Relaxed structures from a DFT study of the ligand transfer F* + GeCl4 → Cl* + GeFCl3, which hands Cl to a top Ga atom (originally bonded to 3 F and 2 O) on fluorinated β-Ga2O3(010), with 11.6 F per nm²

They can include metastable forms and reference structures, such as a clean host or a free molecule. Learned potentials proposed many of the starting structures, and made any amorphous part.

A slab (Cl4F32Ga48GeO56), relaxed in r2SCAN+rVV10 with the first 48 atoms held:
141
Lattice="11.595 0 0 -2.9132 11.8541 0 0 0 30" pbc="T T F"
F 0.421 1.846 6.002
F 6.207 1.847 6.006
F 2.45 10.017 6.001
F 8.243 10.016 6
F 1.438 5.93 6.186
F 7.235 5.929 6.186
F 4.337 5.929 6.371
F 10.134 5.93 6.371
Ga 0.072 5.023 7.224
Ga 5.868 5.022 7.224
Ga 2.802 6.839 7.224
Ga 8.6 6.838 7.224
F 1.545 0.019 7.572
F 7.342 0.02 7.572
Ga 1.18 1.976 7.566
Ga 6.975 1.976 7.567
O 1.456 3.825 7.609
F 4.438 3.794 7.647
O 7.253 3.825 7.608
F 10.237 3.793 7.646
O 1.418 8.035 7.608
O 7.216 8.034 7.609
F -1.565 8.067 7.646
F 4.232 8.066 7.645
Ga 1.692 9.885 7.566
Ga 7.489 9.884 7.566
F 1.327 11.842 7.574
F 7.126 11.844 7.573
O 0.003 5.939 8.832
O 2.871 5.923 8.832
O 5.801 5.938 8.832
O 8.669 5.922 8.832
O 2.711 2.022 8.922
O 8.508 2.022 8.923
Ga 2.882 4.02 8.894
Ga 8.68 4.019 8.893
Ga -0.009 7.841 8.893
Ga 5.79 7.84 8.894
O 0.161 9.838 8.921
O 5.959 9.839 8.92
Ga 4.268 1.071 9.055
Ga 10.066 1.071 9.054
O 0.104 1.823 9.086
O 5.9 1.823 9.087
O 2.77 10.037 9.085
O 8.567 10.038 9.085
Ga -1.396 10.79 9.053
Ga 4.402 10.79 9.053
Ga -0.035 4.846 10.316
Ga 5.764 4.85 10.324
Ga 2.906 7.015 10.319
Ga 8.71 7.011 10.322
O 4.159 3.97 10.373
O 9.955 3.968 10.372
O -1.284 7.899 10.374
O 4.515 7.889 10.375
O 1.54 3.848 10.469
O 7.334 3.845 10.47
O 1.338 8.022 10.471
O 7.134 8.007 10.468
O 4.267 0.073 10.607
O 10.064 0.059 10.587
Ga 1.345 1.858 10.561
Ga 7.132 1.853 10.565
Ga 1.531 10.015 10.566
Ga 7.33 10.002 10.559
O -1.39 11.801 10.584
O 4.409 11.797 10.586
O 0.061 5.882 11.847
Ga 2.991 4.077 11.888
Ga 8.775 4.072 11.886
O 5.861 5.859 11.873
O 2.806 5.994 11.86
O 8.606 5.985 11.86
Ga -0.109 7.797 11.892
Ga 5.694 7.773 11.888
O 2.794 2.082 11.994
O 8.589 2.081 11.982
O 0.086 9.787 11.99
O 5.885 9.769 11.981
Ga 10.163 1.081 12.128
O 0.173 1.961 12.077
O 5.968 1.956 12.089
O 2.694 9.921 12.089
O 8.505 9.891 12.075
Ga -1.49 10.779 12.123
Ga 4.314 10.774 12.127
Ga 4.364 1.071 12.178
O 4.193 4.13 13.39
O 10.017 4.11 13.356
Ga 5.842 4.84 13.409
Ga 0.042 4.873 13.373
Ga 2.818 7.02 13.382
Ga 8.615 6.986 13.398
O -1.347 7.735 13.371
O 4.459 7.745 13.362
O 1.596 3.921 13.499
O 7.413 3.907 13.535
O 7.065 7.946 13.526
O 1.258 7.954 13.525
O 1.46 0.01 13.613
Ga 1.455 1.908 13.555
Ga 7.254 1.9 13.562
Ga 7.229 9.942 13.553
Ga 1.433 9.977 13.586
O 7.221 11.843 13.616
O 4.374 11.852 13.617
O 4.332 0.028 13.71
F -0.099 2.14 14.8
F 5.737 2.125 14.809
O 8.684 2.105 14.845
O -0.002 9.743 14.843
F 3.002 9.68 14.779
F 8.783 9.707 14.809
O 2.873 2.141 14.857
Ga 8.951 3.95 14.879
Ga 3.035 3.996 14.873
F 0.108 5.934 14.866
F 2.816 5.949 14.887
F 5.919 5.949 14.873
F 8.598 5.91 14.886
Ga -0.26 7.899 14.88
Ga 5.537 7.893 14.878
O 5.819 9.736 14.854
Ga 10.067 0.905 15.225
Ga -1.393 10.94 15.214
Ga 4.438 10.93 15.223
Ga 4.27 0.975 15.347
F 11.576 -0.001 16.075
F 2.976 11.776 16.091
F 4.274 4.16 16.254
F -0.101 11.842 16.261
F 5.816 11.847 16.264
F 9.746 4.087 16.431
F -0.959 7.732 16.47
F 4.786 7.74 16.45
Cl 1.614 4.09 16.986
Cl 4.575 1.822 17.709
Ge 3.477 3.711 18.115
Cl 4.629 5.337 18.786
Cl 2.522 3.027 19.919

A slab (Cl4F32Ga48GeO56), relaxed in r2SCAN+rVV10 with the first 48 atoms held:
141
Lattice="11.595 0 0 -2.9132 11.8541 0 0 0 30" pbc="T T F"
F 0.421 1.846 6.002
F 6.207 1.847 6.006
F 2.45 10.017 6.001
F 8.243 10.016 6
F 1.438 5.93 6.186
F 7.235 5.929 6.186
F 4.337 5.929 6.371
F 10.134 5.93 6.371
Ga 0.072 5.023 7.224
Ga 5.868 5.022 7.224
Ga 2.802 6.839 7.224
Ga 8.6 6.838 7.224
F 1.545 0.019 7.572
F 7.342 0.02 7.572
Ga 1.18 1.976 7.566
Ga 6.975 1.976 7.567
O 1.456 3.825 7.609
F 4.438 3.794 7.647
O 7.253 3.825 7.608
F 10.237 3.793 7.646
O 1.418 8.035 7.608
O 7.216 8.034 7.609
F -1.565 8.067 7.646
F 4.232 8.066 7.645
Ga 1.692 9.885 7.566
Ga 7.489 9.884 7.566
F 1.327 11.842 7.574
F 7.126 11.844 7.573
O 0.003 5.939 8.832
O 2.871 5.923 8.832
O 5.801 5.938 8.832
O 8.669 5.922 8.832
O 2.711 2.022 8.922
O 8.508 2.022 8.923
Ga 2.882 4.02 8.894
Ga 8.68 4.019 8.893
Ga -0.009 7.841 8.893
Ga 5.79 7.84 8.894
O 0.161 9.838 8.921
O 5.959 9.839 8.92
Ga 4.268 1.071 9.055
Ga 10.066 1.071 9.054
O 0.104 1.823 9.086
O 5.9 1.823 9.087
O 2.77 10.037 9.085
O 8.567 10.038 9.085
Ga -1.396 10.79 9.053
Ga 4.402 10.79 9.053
Ga 5.763 4.844 10.316
Ga -0.034 4.851 10.325
Ga 2.907 7.016 10.316
Ga 8.708 7.007 10.326
O 4.158 3.965 10.375
O 9.956 3.971 10.374
O -1.284 7.89 10.376
O 4.513 7.894 10.37
O 1.54 3.849 10.472
O 7.334 3.843 10.472
O 1.336 8.019 10.47
O 7.134 8.008 10.468
O 4.266 0.073 10.604
O 10.064 0.06 10.587
Ga 1.343 1.86 10.562
Ga 7.133 1.855 10.567
Ga 1.529 10.013 10.564
Ga 7.329 10.002 10.557
O -1.391 11.804 10.583
O 4.408 11.8 10.585
Ga 2.988 4.077 11.893
Ga 8.785 4.069 11.894
O 0.063 5.874 11.865
O 5.855 5.862 11.859
O 2.812 5.99 11.853
O 8.599 5.981 11.865
Ga -0.111 7.792 11.895
Ga 5.69 7.778 11.884
O 2.793 2.084 11.996
O 8.591 2.081 11.987
O 0.082 9.788 11.984
O 5.885 9.773 11.976
Ga 10.166 1.082 12.127
O 0.175 1.964 12.081
O 5.968 1.959 12.095
O 2.695 9.921 12.085
O 8.503 9.894 12.072
Ga -1.491 10.782 12.122
Ga 4.313 10.776 12.125
Ga 4.363 1.074 12.17
O 4.447 7.764 13.35
O 4.21 4.109 13.389
O 10.014 4.114 13.371
Ga 5.852 4.835 13.381
Ga 0.047 4.869 13.402
Ga 2.808 7.03 13.366
Ga 8.608 6.979 13.406
O -1.36 7.737 13.368
O 1.604 3.917 13.532
O 7.414 3.901 13.533
O 7.058 7.942 13.523
O 1.245 7.962 13.507
Ga 7.228 9.943 13.547
O 1.461 0.009 13.615
O 7.281 0.005 13.614
Ga 1.458 1.91 13.564
Ga 7.254 1.905 13.567
Ga 1.427 9.968 13.576
O 7.221 11.846 13.615
O 4.335 0.02 13.695
F -0.099 2.132 14.803
F 5.713 2.132 14.843
F 5.87 5.95 14.839
F 2.768 5.965 14.844
O -0.004 9.742 14.843
F 2.994 9.685 14.781
O 5.809 9.74 14.835
F 8.774 9.707 14.803
O 2.867 2.128 14.867
O 8.671 2.101 14.866
Ga 8.951 3.944 14.904
Ga 3.087 3.988 14.883
F 8.569 5.9 14.899
F 0.095 5.955 14.881
Ga -0.278 7.9 14.88
Ga 5.525 7.899 14.867
Ga 10.072 0.907 15.223
Ga -1.398 10.933 15.213
Ga 4.438 10.93 15.215
Ga 4.26 0.952 15.326
F 2.992 11.792 16.085
F 8.679 11.848 16.08
F -0.081 11.825 16.267
F 5.842 11.826 16.257
F 9.877 4.073 16.385
F -1.046 7.768 16.445
F 3.651 4.26 16.514
F 4.858 7.743 16.473
Cl 6.725 4.316 17.055
Cl 4.374 1.732 17.805
Ge 6.124 2.847 18.443
Cl 7.671 1.466 18.778
Cl 5.527 3.782 20.228

A slab (Cl4F32Ga48GeO56), relaxed in r2SCAN+rVV10 with the first 48 atoms held:
141
Lattice="11.595 0 0 -2.9132 11.8541 0 0 0 30" pbc="T T F"
F 0.421 1.846 6.002
F 6.207 1.847 6.006
F 2.45 10.017 6.001
F 8.243 10.016 6
F 1.438 5.93 6.186
F 7.235 5.929 6.186
F 4.337 5.929 6.371
F 10.134 5.93 6.371
Ga 0.072 5.023 7.224
Ga 5.868 5.022 7.224
Ga 2.802 6.839 7.224
Ga 8.6 6.838 7.224
F 1.545 0.019 7.572
F 7.342 0.02 7.572
Ga 1.18 1.976 7.566
Ga 6.975 1.976 7.567
O 1.456 3.825 7.609
F 4.438 3.794 7.647
O 7.253 3.825 7.608
F 10.237 3.793 7.646
O 1.418 8.035 7.608
O 7.216 8.034 7.609
F -1.565 8.067 7.646
F 4.232 8.066 7.645
Ga 1.692 9.885 7.566
Ga 7.489 9.884 7.566
F 1.327 11.842 7.574
F 7.126 11.844 7.573
O 0.003 5.939 8.832
O 2.871 5.923 8.832
O 5.801 5.938 8.832
O 8.669 5.922 8.832
O 2.711 2.022 8.922
O 8.508 2.022 8.923
Ga 2.882 4.02 8.894
Ga 8.68 4.019 8.893
Ga -0.009 7.841 8.893
Ga 5.79 7.84 8.894
O 0.161 9.838 8.921
O 5.959 9.839 8.92
Ga 4.268 1.071 9.055
Ga 10.066 1.071 9.054
O 0.104 1.823 9.086
O 5.9 1.823 9.087
O 2.77 10.037 9.085
O 8.567 10.038 9.085
Ga -1.396 10.79 9.053
Ga 4.402 10.79 9.053
Ga -0.033 4.85 10.321
Ga 5.763 4.848 10.321
Ga 2.906 7.014 10.317
Ga 8.708 7.01 10.322
O 4.159 3.968 10.374
O 9.957 3.969 10.372
O -1.284 7.893 10.374
O 4.513 7.891 10.373
O 1.54 3.848 10.472
O 7.334 3.844 10.471
O 1.337 8.02 10.47
O 7.133 8.008 10.467
O 4.266 0.072 10.604
O 10.064 0.06 10.587
Ga 1.341 1.86 10.565
Ga 7.133 1.855 10.566
Ga 1.529 10.013 10.564
Ga 7.328 10.002 10.557
O -1.393 11.803 10.584
O 4.408 11.799 10.585
Ga 2.99 4.077 11.892
Ga 8.784 4.07 11.887
O 0.065 5.876 11.859
O 5.861 5.864 11.866
O 2.81 5.99 11.856
O 8.604 5.982 11.859
Ga -0.11 7.794 11.893
Ga 5.688 7.777 11.887
O 2.792 2.084 11.999
O 8.588 2.084 11.982
O 0.081 9.789 11.982
O 5.881 9.771 11.977
Ga 10.162 1.083 12.128
O 0.172 1.965 12.083
O 5.967 1.954 12.093
O 2.693 9.919 12.088
O 8.502 9.889 12.073
Ga -1.495 10.781 12.122
Ga 4.31 10.776 12.125
Ga 4.361 1.073 12.171
O 4.217 4.115 13.38
O 10.022 4.114 13.366
Ga 0.056 4.869 13.391
Ga 5.854 4.854 13.4
Ga 2.808 7.023 13.375
Ga 8.611 6.988 13.394
O -1.356 7.742 13.363
O 4.451 7.746 13.361
O 1.609 3.915 13.53
O 7.412 3.906 13.536
O 7.054 7.938 13.523
O 1.246 7.959 13.512
Ga 7.223 9.938 13.547
O 1.452 0.01 13.614
O 7.277 0 13.617
Ga 1.454 1.913 13.568
Ga 7.243 1.902 13.568
Ga 1.422 9.971 13.577
O 7.217 11.84 13.611
O 4.327 0.023 13.697
F -0.107 2.138 14.813
F 5.709 2.146 14.834
O 8.683 2.102 14.836
O -0.009 9.74 14.836
F 2.99 9.688 14.789
O 5.812 9.733 14.841
F 8.771 9.7 14.804
O 2.861 2.132 14.878
Ga 3.108 3.987 14.88
Ga 8.939 3.952 14.875
F 0.079 5.94 14.88
F 5.885 5.935 14.885
F 8.581 5.912 14.88
F 2.752 5.953 14.852
Ga -0.274 7.897 14.878
Ga 5.527 7.888 14.88
Ga 10.062 0.899 15.219
Ga -1.406 10.928 15.209
Ga 4.433 10.92 15.216
Ga 4.255 0.955 15.334
F 2.967 11.814 16.063
F 8.653 11.842 16.075
F -0.108 11.822 16.256
F 5.81 11.837 16.257
F 9.663 4.094 16.462
F 3.772 4.243 16.471
F -1.02 7.762 16.451
F 4.798 7.773 16.463
Cl 4.356 1.754 17.828
Cl 7.72 2.526 18.044
Ge 6.199 1.361 18.904
Cl 3.758 11.159 18.933
Cl 5.783 2 20.868

A slab (ClF31Ga48O56), relaxed in r2SCAN+rVV10 with the first 48 atoms held:
136
Lattice="11.595 0 0 -2.9132 11.8541 0 0 0 30" pbc="T T F"
F 0.421 1.846 6.002
F 6.207 1.847 6.006
F 2.45 10.017 6.001
F 8.243 10.016 6
F 1.438 5.93 6.186
F 7.235 5.929 6.186
F 4.337 5.929 6.371
F 10.134 5.93 6.371
Ga 0.072 5.023 7.224
Ga 5.868 5.022 7.224
Ga 2.802 6.839 7.224
Ga 8.6 6.838 7.224
F 1.545 0.019 7.572
F 7.342 0.02 7.572
Ga 1.18 1.976 7.566
Ga 6.975 1.976 7.567
O 1.456 3.825 7.609
F 4.438 3.794 7.647
O 7.253 3.825 7.608
F 10.237 3.793 7.646
O 1.418 8.035 7.608
O 7.216 8.034 7.609
F -1.565 8.067 7.646
F 4.232 8.066 7.645
Ga 1.692 9.885 7.566
Ga 7.489 9.884 7.566
F 1.327 11.842 7.574
F 7.126 11.844 7.573
O 0.003 5.939 8.832
O 2.871 5.923 8.832
O 5.801 5.938 8.832
O 8.669 5.922 8.832
O 2.711 2.022 8.922
O 8.508 2.022 8.923
Ga 2.882 4.02 8.894
Ga 8.68 4.019 8.893
Ga -0.009 7.841 8.893
Ga 5.79 7.84 8.894
O 0.161 9.838 8.921
O 5.959 9.839 8.92
Ga 4.268 1.071 9.055
Ga 10.066 1.071 9.054
O 0.104 1.823 9.086
O 5.9 1.823 9.087
O 2.77 10.037 9.085
O 8.567 10.038 9.085
Ga -1.396 10.79 9.053
Ga 4.402 10.79 9.053
Ga -0.033 4.852 10.324
Ga 5.764 4.85 10.324
Ga 2.907 7.01 10.323
Ga 8.705 7.009 10.323
O 4.158 3.973 10.379
O 9.957 3.972 10.374
O -1.285 7.889 10.373
O 4.513 7.889 10.374
O 7.337 3.849 10.471
O 1.539 3.85 10.472
O 1.335 8.012 10.47
O 7.132 8.011 10.47
O 4.265 0.061 10.59
O 10.062 0.061 10.588
Ga 1.344 1.859 10.559
Ga 7.139 1.858 10.561
Ga 1.532 10.003 10.561
Ga 7.329 10.003 10.561
O -1.392 11.8 10.587
O 4.406 11.799 10.588
Ga 2.989 4.077 11.901
Ga 8.787 4.077 11.892
O 0.065 5.872 11.867
O 5.861 5.87 11.868
O 2.808 5.989 11.865
O 8.604 5.989 11.866
Ga -0.114 7.785 11.892
Ga 5.684 7.784 11.891
O 2.792 2.088 11.978
O 8.589 2.085 11.983
O 0.083 9.776 11.982
O 5.881 9.775 11.982
Ga 4.363 1.082 12.134
Ga 10.161 1.082 12.13
O 0.171 1.964 12.077
O 5.968 1.964 12.079
O 2.703 9.896 12.079
O 8.5 9.897 12.078
Ga -1.49 10.776 12.128
Ga 4.308 10.776 12.129
O 4.218 4.122 13.391
O 10.024 4.113 13.368
Ga 0.062 4.863 13.403
Ga 5.856 4.86 13.403
Ga 2.812 7.003 13.397
Ga 8.61 6.998 13.401
O 4.446 7.75 13.367
O -1.354 7.752 13.366
O 1.617 3.911 13.544
O 7.413 3.91 13.536
O 1.255 7.953 13.531
O 7.055 7.953 13.532
O 1.457 0.009 13.619
O 7.26 0.01 13.62
Ga 1.446 1.912 13.553
Ga 7.249 1.912 13.557
Ga 1.426 9.947 13.56
Ga 7.225 9.948 13.559
O 1.418 11.846 13.624
O 7.212 11.849 13.622
F -0.108 2.139 14.809
O 2.882 2.097 14.814
F 5.698 2.13 14.8
O 8.676 2.107 14.842
F 2.985 9.72 14.808
F 8.781 9.721 14.807
O 0 9.755 14.846
O 5.798 9.754 14.846
Ga 3.143 3.949 14.916
Ga 8.946 3.956 14.885
F 2.776 5.926 14.876
F 8.586 5.916 14.88
F 0.081 5.95 14.881
F 5.9 5.951 14.878
Ga -0.279 7.908 14.884
Ga 5.524 7.907 14.883
Ga 4.263 0.91 15.233
Ga 10.058 0.911 15.229
Ga -1.384 10.952 15.228
Ga 4.413 10.951 15.229
F 5.796 0.001 16.085
F 11.592 0.003 16.083
F 2.893 0.008 16.268
F 8.693 0.005 16.267
F -1.041 7.777 16.448
F 4.769 7.76 16.449
F 9.691 4.088 16.455
Cl 3.963 4.06 16.886
